Relaxed surfaces of Sr2PtGa3 (P-6m2)

Miller indices refer to the conventional cell with roughly a = 4.4 Å, c = 9.3 Å. A slab's termination, or an adsorbate's site, needn't be the most stable one. Unless it was free, the lattice is the bulk crystal's, which may come from another functional.

A (0001) slab (3 Ga, 1 Pt and 2 Sr atoms), relaxed in RPBE with the first 3 atoms held:
6
Lattice="4.4298 0 0 -2.2149 3.8363 0 0 0 22.3261" pbc="T T F"
Sr 0 0 6.707
Ga 2.215 1.279 8.684
Pt 0 2.558 8.684
Sr 0 0 10.927
Ga 2.215 1.279 13.283
Ga 0 2.558 13.292

A (0001) slab (3 Ga, 1 Pt and 2 Sr atoms), relaxed in RPBE with the first 3 atoms held:
6
Lattice="4.4298 0 0 -2.2149 3.8363 0 0 0 22.3261" pbc="T T F"
Ga 0 2.558 6.54
Ga 2.215 1.279 6.552
Sr 0 0 8.907
Ga 2.215 1.279 11.079
Pt 0 2.558 11.291
Sr 0 0 13.148

A (0001) slab with C added as an adsorbate (1 C, 9 Ga, 3 Pt and 6 Sr atoms), relaxed in RPBE with the first 9 atoms held:
19
Lattice="0 7.6726 0 -6.6446 3.8363 0 0 0 22.3261" pbc="T T F"
Sr 0 0 6.707
Sr -2.215 3.836 6.707
Sr -4.43 7.673 6.707
Ga -2.215 1.279 8.684
Pt -4.43 2.558 8.684
Pt 0 2.558 8.684
Ga -4.43 5.115 8.684
Ga 0 5.115 8.684
Pt -2.215 6.394 8.684
Sr -2.227 3.829 10.925
Sr -4.481 7.779 11.012
Sr -6.578 11.411 11.012
C -4.013 2.798 12.814
Ga -6.635 6.185 13.261
Ga -2.391 6.506 13.261
Ga -2.424 1.553 13.38
Ga -4.297 4.797 13.38
Ga -0.809 4.648 14.029
Ga -5.315 9.719 14.078

A (0001) slab with C added as an adsorbate (1 C, 9 Ga, 3 Pt and 6 Sr atoms), relaxed in RPBE with the first 9 atoms held:
19
Lattice="0 7.6726 0 -6.6446 3.8363 0 0 0 22.3261" pbc="T T F"
Sr 0 0 6.707
Sr -2.215 3.836 6.707
Sr -4.43 7.673 6.707
Ga -2.215 1.279 8.684
Pt -4.43 2.558 8.684
Pt 0 2.558 8.684
Ga -4.43 5.115 8.684
Ga 0 5.115 8.684
Pt -2.215 6.394 8.684
Sr -2.097 3.797 10.989
Sr -6.551 11.427 10.989
Sr -4.621 7.783 11.095
C -0.369 5.328 12.456
Ga -2.011 6.276 13.135
Ga -4.342 5.131 13.216
Ga -2.185 8.867 13.216
Ga -4.173 2.668 13.887
Ga -6.612 6.116 13.887
Ga -6.145 8.663 14.164

A (0001) slab (9 Ga, 3 Pt and 6 Sr atoms), relaxed in RPBE with the first 9 atoms held:
18
Lattice="0 7.6726 0 -6.6446 3.8363 0 0 0 22.3261" pbc="T T F"
Sr 0 0 6.707
Sr -2.215 3.836 6.707
Sr -4.43 7.673 6.707
Ga -2.215 1.279 8.684
Pt -4.43 2.558 8.684
Pt 0 2.558 8.684
Ga -4.43 5.115 8.684
Ga 0 5.115 8.684
Pt -2.215 6.394 8.684
Sr -6.642 3.836 10.962
Sr -2.213 3.834 10.962
Sr -4.428 7.672 10.962
Ga -2.21 1.281 13.349
Ga -4.429 5.11 13.349
Ga -0.004 5.118 13.328
Ga -6.639 6.396 13.366
Ga -2.219 6.396 13.366
Ga -4.429 10.225 13.366
